Relaxed crystal structures

Bi2Se3 (Pnma), relaxed in HSE06+D3:
{"group": "Pnma", "cell": {"a": 11.541, "b": 4.058, "c": 11.337}, "sites": [["Bi", "4c", 0.0078, 0.25, 0.1722], ["Bi", "4c", 0.3388, 0.25, 0.9623], ["Se", "4c", 0.0548, 0.25, 0.6326], ["Se", "4c", 0.2201, 0.25, 0.3001], ["Se", "4c", 0.3736, 0.25, 0.5551]]}
